Relaxed point defects in Ca2LaIr (Pnma)

Each is one defect in a periodic cell, named by the atoms that it adds and removes. Nearby atoms may have rearranged, and its site needn't be the most stable one. Unless it was free, the lattice is the bulk crystal's, which may come from another functional.

One Ca vacancy (Ca23Ir12La12, net moment 1.4 μB), relaxed in r2SCAN:
47
Lattice="-7.6141 0 -6.6442 0 -9.7372 -6.6442 -7.6141 -9.7372 6.6442" pbc="T T T"
Ca -8.71 -10.384 -8.917
Ca -5.07 -10.398 -7.728
La -7.241 -7.28 -7.618
Ir -12.315 -16.911 -6.791
Ir -10.455 -12.143 -6.767
Ir -4.799 -7.324 -6.56
La -8.032 -12.164 -5.656
Ca -10.144 -15.28 -5.561
Ca -10.146 -9.104 -5.576
La -7.931 -2.268 -5.586
Ca -2.543 -8.981 -5.498
Ca -10.08 -5.492 -5.548
Ca -2.601 -5.513 -5.49
Ca -13.926 -15.822 -4.513
Ca -6.346 -9.08 -4.454
Ca -6.36 -15.252 -4.438
La -11.896 -12.261 -4.371
Ca -6.365 -5.535 -4.425
La -4.145 -12.156 -4.29
La -4.32 -2.268 -4.326
Ir -8.563 -7.37 -3.451
Ir -8.614 -16.976 -3.442
Ir -6.624 -12.184 -3.259
Ir -1.124 -7.149 -3.29
Ir -14.252 -11.939 -3.164
Ir -6.636 -2.765 -3.145
La -11.023 -7.292 -2.492
La -11.001 -17.042 -2.281
La -3.478 -7.341 -2.255
Ca -8.882 -13.925 -2.197
Ca -8.863 -10.439 -2.196
Ca -8.923 -4.219 -2.18
Ca -1.21 -4.171 -2.201
La -7.217 -17.149 -1.057
Ca -5.082 -13.976 -1.118
Ca -12.714 -13.898 -1.13
Ca -5.116 -10.472 -1.115
Ca -12.622 -10.384 -1.139
Ca -5.026 -4.17 -1.057
La -7.179 -7.294 -1.016
Ir -10.457 -12.175 -0.027
Ir -2.773 -2.368 -0.026
Ir -4.784 -7.247 0.194
La -8.02 -12.261 1.089
Ca -10.163 -9.013 1.07
Ca -6.401 -9.077 2.196
Ca -8.955 -10.417 4.424

One La vacancy (Ca24Ir12La11, net moment 1.5 μB), relaxed in r2SCAN:
47
Lattice="-7.6141 0 -6.6442 0 -9.7372 -6.6442 -7.6141 -9.7372 6.6442" pbc="T T T"
Ca -6.371 -8.996 -11.031
Ca -8.896 -13.779 -8.861
Ca -8.782 -10.139 -8.756
Ca -5.086 -10.345 -7.76
Ir -10.429 -11.956 -6.75
Ir -4.703 -7.32 -6.683
Ir -12.421 -17.027 -6.493
La -8.05 -12.238 -5.619
Ca -2.604 -5.552 -5.568
La -8.055 -2.313 -5.558
Ca -10.156 -15.33 -5.489
Ca -10.203 -9.002 -5.517
Ca -2.581 -8.982 -5.546
Ca -10.209 -5.531 -5.522
Ca -6.461 -5.663 -4.655
Ca -6.432 -9.034 -4.55
Ca -14 -15.277 -4.433
Ca -6.339 -15.283 -4.434
La -4.262 -2.456 -4.355
La -11.826 -12.156 -4.341
La -4.218 -12.126 -4.345
Ir -1.172 -7.25 -3.595
Ir -8.575 -17.028 -3.37
Ir -8.641 -7.309 -3.42
Ir -14.259 -12.286 -3.241
Ir -6.638 -12.136 -3.236
Ir -6.653 -2.194 -3.177
La -3.423 -7.252 -2.441
La -11.05 -17.039 -2.257
La -11.028 -7.273 -2.254
Ca -8.867 -13.925 -2.207
Ca -8.889 -10.401 -2.212
Ca -1.167 -4.362 -2.126
Ca -5.09 -4.16 -1.159
Ca -12.734 -13.984 -1.143
Ca -5.069 -13.868 -1.102
Ca -12.72 -10.443 -1.109
Ca -5.086 -10.34 -1.148
La -7.208 -7.233 -1.074
La -7.229 -17.053 -0.974
Ir -10.471 -12.165 -0.111
Ir -2.815 -2.572 -0.098
Ir -4.817 -7.266 0.047
La -8.053 -12.192 1.019
Ca -10.17 -9.07 1.136
Ca -6.374 -9.026 2.18
Ca -8.888 -10.513 4.446

One Ir vacancy (Ca24Ir11La12, net moment 0.2 μB), relaxed in r2SCAN:
47
Lattice="-7.6141 0 -6.6442 0 -9.7372 -6.6442 -7.6141 -9.7372 6.6442" pbc="T T T"
Ca -6.303 -9.044 -11.059
Ca -8.864 -10.421 -8.876
Ca -5.038 -10.424 -7.769
La -7.213 -7.321 -7.664
Ir -10.465 -12.186 -6.79
Ir -12.435 -17.021 -6.557
Ir -4.737 -7.309 -6.594
La -8.034 -12.158 -5.686
Ca -10.235 -15.192 -5.632
Ca -2.496 -9.052 -5.562
Ca -10.151 -9.047 -5.563
Ca -2.504 -5.56 -5.556
Ca -10.145 -5.543 -5.559
La -7.985 -2.44 -5.627
Ca -6.315 -15.206 -4.501
Ca -6.347 -9.067 -4.468
Ca -6.339 -5.559 -4.457
Ca -13.923 -15.288 -4.421
La -11.816 -12.164 -4.348
La -4.184 -12.15 -4.331
La -4.212 -2.446 -4.341
Ir -8.603 -7.303 -3.456
Ir -0.963 -7.303 -3.421
Ir -6.64 -12.144 -3.278
Ir -14.249 -12.156 -3.233
Ir -6.625 -2.465 -3.214
La -11.079 -7.29 -2.399
La -3.402 -7.313 -2.334
La -10.944 -17.033 -2.22
Ca -8.871 -10.337 -2.233
Ca -8.888 -4.203 -2.229
Ca -1.241 -4.246 -2.217
Ca -8.906 -13.741 -2.149
Ca -5.129 -13.907 -1.157
Ca -12.728 -10.414 -1.166
Ca -12.665 -13.917 -1.137
Ca -5.099 -10.42 -1.141
Ca -5.068 -4.189 -1.14
La -7.168 -17.034 -0.962
La -7.213 -7.281 -1.048
Ir -10.457 -12.083 -0.121
Ir -2.808 -2.5 -0.087
Ir -4.797 -7.292 0.1
La -8.04 -12.157 1.034
Ca -10.24 -9.123 1.017
Ca -6.315 -9.09 2.146
Ca -8.916 -10.576 4.512
